Relaxed crystal structures

RhSbSe (P213), relaxed in r2SCAN+D4:
{"group": "P2_13", "cell": {"a": 6.2}, "sites": [["Rh", "4a", 0.9959, 0.9959, 0.9959], ["Sb", "4a", 0.6228, 0.6228, 0.6228], ["Se", "4a", 0.3783, 0.3783, 0.3783]]}

RhSbSe (Pmn21), relaxed in r2SCAN+D4:
{"group": "Pmn2_1", "cell": {"a": 3.879, "b": 5.121, "c": 6.206}, "sites": [["Rh", "2a", 0, 0.2425, 0], ["Sb", "2a", 0, 0.4634, 0.3719], ["Se", "2a", 0, 0.0482, 0.6278]]}

RhSbSe (Pca21), relaxed in r2SCAN+D4:
{"group": "Pca2_1", "cell": {"a": 6.204, "b": 6.204, "c": 6.194}, "sites": [["Rh", "4a", 0.9986, 0.2555, 0], ["Sb", "4a", 0.621, 0.8718, 0.621], ["Se", "4a", 0.3771, 0.6273, 0.378]]}

BiSbSe3 (Pnma), relaxed in r2SCAN+D4:
{"group": "Pnma", "cell": {"a": 12.175, "b": 4.044, "c": 11.609}, "sites": [["Sb", "4c", 0.0375, 0.25, 0.1749], ["Bi", "4c", 0.3505, 0.25, 0.9689], ["Se", "4c", 0.0508, 0.25, 0.6335], ["Se", "4c", 0.2155, 0.25, 0.3054], ["Se", "4c", 0.3739, 0.25, 0.5525]]}
